Relaxed structures from a DFT study of gaseous CuHCl; name: chlorohydridocopper

They can include metastable forms and fragments. An ion may have rearranged or come apart. Learned potentials proposed many of the starting structures.

The cation of CuHCl (1 Cl, 1 Cu and 1 H atoms, charge +1, singlet), relaxed in ωB97X-D3(BJ):
3
pbc="F F F"
Cu -0.115 1.619 -0.24
H 0.379 -0.998 0.646
Cl -0.265 -0.621 -0.406

The anion of CuHCl (1 Cl, 1 Cu and 1 H atoms, charge -1, singlet), relaxed in ωB97X-D3(BJ):
3
pbc="F F F"
Cu -0.117 0.126 0.132
H -0.945 1.019 1.066
Cl 1.062 -1.145 -1.198
